Relaxed structures from a DFT study of a free-standing 1.56 nm diameter [111] nanowire of RuAl (Pm-3m); 74 atoms per repeat

They can include metastable forms, forms that only their symmetry keeps from distorting, and reference structures, such as a clean host or a free molecule. Many lattices were held, and may come from another functional.

A wire (37 Al and 37 Ru atoms), relaxed in PBEsol:
74
Lattice="5.1668 0 0 0 25.6 0 0 -12.8 22.1702" pbc="T F F"
Ru 1.688 5.156 4.825
Al 4.256 5.235 4.803
Al 0.91 7.565 4.803
Ru 3.479 7.644 4.825
Al 2.673 2.826 4.895
Ru 0.074 2.856 4.946
Ru 5.093 9.944 4.946
Al 2.494 9.974 4.895
Al 4.256 1.542 6.935
Ru 1.688 1.6 6.878
Ru 3.492 4.012 6.949
Ru 0 6.4 6.915
Al 2.583 6.4 6.884
Ru 1.675 8.788 6.949
Ru 3.479 11.2 6.878
Al 0.91 11.258 6.935
Al 0.899 4.015 6.954
Al 4.268 8.785 6.954
Al 0.91 0.377 8.953
Ru 3.479 0.356 9.032
Ru 0 2.788 9
Al 2.583 2.762 8.985
Ru 1.736 5.195 8.998
Al 4.318 5.2 9.008
Al 0.849 7.6 9.008
Ru 3.43 7.605 8.998
Ru 0 10.012 9
Al 2.583 10.038 8.985
Ru 1.688 12.444 9.032
Al 4.256 12.423 8.953
Al 2.494 -0.748 11.085
Ru 5.093 -0.689 11.085
Ru 1.675 1.624 11.085
Al 4.268 1.63 11.085
Al 0.849 4.001 11.085
Ru 3.43 3.99 11.085
Ru 0 6.4 11.085
Al 2.583 6.4 11.085
Ru 1.737 8.81 11.085
Al 4.318 8.799 11.085
Al 0.899 11.17 11.085
Ru 3.492 11.176 11.085
Ru 0.074 13.489 11.085
Al 2.673 13.548 11.085
Ru 3.479 0.356 13.138
Ru 1.688 12.444 13.138
Al 0.91 0.377 13.217
Ru 0 2.788 13.17
Al 2.583 2.762 13.186
Ru 1.737 5.195 13.172
Al 4.318 5.2 13.163
Al 0.849 7.599 13.163
Ru 3.43 7.605 13.172
Ru 0 10.012 13.17
Al 2.583 10.038 13.186
Al 4.256 12.423 13.217
Al 4.256 1.542 15.235
Al 0.899 4.015 15.216
Ru 3.492 4.012 15.221
Ru 1.675 8.788 15.221
Al 4.268 8.785 15.216
Al 0.91 11.258 15.235
Ru 1.687 1.6 15.292
Ru 0 6.4 15.256
Al 2.583 6.4 15.286
Ru 3.479 11.2 15.292
Ru 0.074 2.856 17.224
Ru 5.093 9.944 17.224
Al 2.673 2.826 17.276
Ru 1.688 5.156 17.346
Ru 3.479 7.644 17.346
Al 2.494 9.974 17.276
Al 4.256 5.235 17.367
Al 0.91 7.565 17.367

A wire (37 Al and 37 Ru atoms), relaxed in r2SCAN:
74
Lattice="5.1668 0 0 0 25.6 0 0 -12.8 22.1702" pbc="T F F"
Ru 1.687 5.169 4.791
Al 4.26 5.207 4.828
Al 0.907 7.593 4.828
Ru 3.48 7.631 4.791
Ru 0.03 2.816 4.877
Al 2.633 2.828 4.897
Al 2.534 9.973 4.897
Ru 5.136 9.984 4.877
Ru 1.687 1.565 6.872
Al 4.26 1.578 6.924
Al 0.863 3.989 6.908
Ru 3.453 4.01 6.945
Ru 0 6.4 6.91
Al 2.583 6.4 6.862
Ru 1.714 8.79 6.945
Al 4.303 8.812 6.908
Al 0.907 11.222 6.924
Ru 3.48 11.236 6.872
Ru 3.48 0.334 9.004
Al 0.907 0.385 8.99
Al 2.583 2.743 8.974
Ru 0 2.784 8.997
Ru 1.73 5.186 8.983
Al 4.313 5.197 9.002
Al 0.854 7.603 9.002
Ru 3.437 7.614 8.983
Ru 0 10.016 8.997
Al 2.583 10.057 8.974
Al 4.26 12.415 8.99
Ru 1.687 12.466 9.004
Ru 5.136 -0.769 11.085
Al 2.534 -0.745 11.085
Ru 1.714 1.619 11.085
Al 4.303 1.577 11.085
Al 0.854 3.995 11.085
Ru 3.437 3.972 11.085
Ru 0 6.4 11.085
Al 2.583 6.4 11.085
Ru 1.73 8.828 11.085
Al 4.313 8.805 11.085
Al 0.863 11.223 11.085
Ru 3.453 11.181 11.085
Al 2.633 13.545 11.085
Ru 0.031 13.569 11.085
Ru 3.48 0.334 13.166
Al 0.907 0.385 13.18
Al 2.583 2.743 13.196
Ru 0 2.784 13.173
Ru 1.73 5.186 13.187
Al 4.313 5.198 13.168
Al 0.854 7.603 13.168
Ru 3.437 7.614 13.187
Ru 0 10.016 13.173
Al 2.583 10.057 13.196
Al 4.26 12.415 13.18
Ru 1.687 12.466 13.166
Al 4.26 1.578 15.247
Ru 3.453 4.01 15.225
Ru 1.714 8.79 15.225
Al 0.907 11.222 15.247
Ru 1.687 1.564 15.298
Al 0.863 3.989 15.262
Ru 0 6.4 15.26
Al 2.583 6.4 15.308
Al 4.303 8.811 15.262
Ru 3.48 11.235 15.298
Ru 0.03 2.816 17.294
Al 2.633 2.827 17.273
Al 4.26 5.207 17.342
Al 0.907 7.593 17.342
Al 2.534 9.972 17.273
Ru 5.136 9.985 17.294
Ru 1.687 5.169 17.379
Ru 3.48 7.631 17.379

A wire (37 Al and 37 Ru atoms, net moment 9.5 μB), relaxed in r2SCAN:
74
Lattice="5.1668 0 0 0 25.6 0 0 -12.8 22.1702" pbc="T F F"
Ru 1.687 5.149 4.781
Al 4.258 5.247 4.804
Al 0.909 7.553 4.804
Ru 3.48 7.651 4.78
Ru 0.035 2.835 4.911
Al 2.639 2.817 4.88
Al 2.528 9.983 4.88
Ru 5.132 9.965 4.911
Ru 1.687 1.565 6.849
Ru 3.48 11.235 6.849
Al 4.258 1.536 6.946
Al 0.899 4.003 6.933
Ru 3.483 3.994 6.918
Ru 0 6.4 6.902
Al 2.583 6.4 6.862
Ru 1.684 8.806 6.918
Al 4.267 8.798 6.933
Al 0.909 11.264 6.946
Al 0.909 0.384 8.942
Al 4.258 12.416 8.943
Ru 3.48 0.314 9.016
Al 2.583 2.743 8.974
Ru 0 2.777 8.994
Ru 1.728 5.19 8.99
Al 4.307 5.192 8.992
Al 0.86 7.608 8.992
Ru 3.439 7.61 8.99
Ru 0 10.023 8.994
Al 2.583 10.057 8.974
Ru 1.687 12.486 9.016
Al 2.528 -0.766 11.085
Ru 5.132 -0.73 11.085
Ru 1.684 1.588 11.085
Al 4.267 1.605 11.085
Al 0.86 3.983 11.085
Ru 3.439 3.98 11.085
Ru 0 6.4 11.085
Al 2.583 6.4 11.085
Ru 1.728 8.82 11.085
Al 4.307 8.817 11.085
Al 0.899 11.195 11.085
Ru 3.483 11.212 11.085
Ru 0.035 13.53 11.085
Al 2.639 13.566 11.085
Ru 3.48 0.314 13.154
Al 0.909 0.384 13.228
Al 2.583 2.743 13.196
Ru 0 2.777 13.177
Ru 1.728 5.19 13.181
Al 4.307 5.192 13.178
Al 0.86 7.608 13.178
Ru 3.439 7.61 13.181
Ru 0 10.023 13.177
Al 2.583 10.057 13.196
Al 4.258 12.416 13.228
Ru 1.687 12.486 13.154
Al 4.258 1.536 15.224
Al 0.899 4.002 15.238
Al 4.268 8.797 15.238
Al 0.909 11.264 15.224
Ru 1.687 1.565 15.321
Ru 3.483 3.994 15.253
Ru 0 6.4 15.268
Al 2.583 6.4 15.308
Ru 1.684 8.806 15.252
Ru 3.48 11.235 15.321
Ru 0.035 2.835 17.26
Al 2.639 2.817 17.291
Al 2.528 9.983 17.291
Ru 5.132 9.965 17.26
Ru 1.687 5.149 17.39
Al 4.258 5.247 17.366
Al 0.909 7.552 17.366
Ru 3.48 7.651 17.39
